Relaxed crystal structures

Ti5NbFe4 (R-3m), relaxed in revTPSS:
{"group": "R-3m", "cell": {"a": 4.203, "c": 26.246}, "sites": [["Nb", "3a", 0, 0, 0], ["Ti", "6c", 0, 0, 0.1044], ["Fe", "6c", 0, 0, 0.198], ["Ti", "6c", 0, 0, 0.2947], ["Fe", "6c", 0, 0, 0.4036], ["Ti", "3b", 0, 0, 0.5]]}
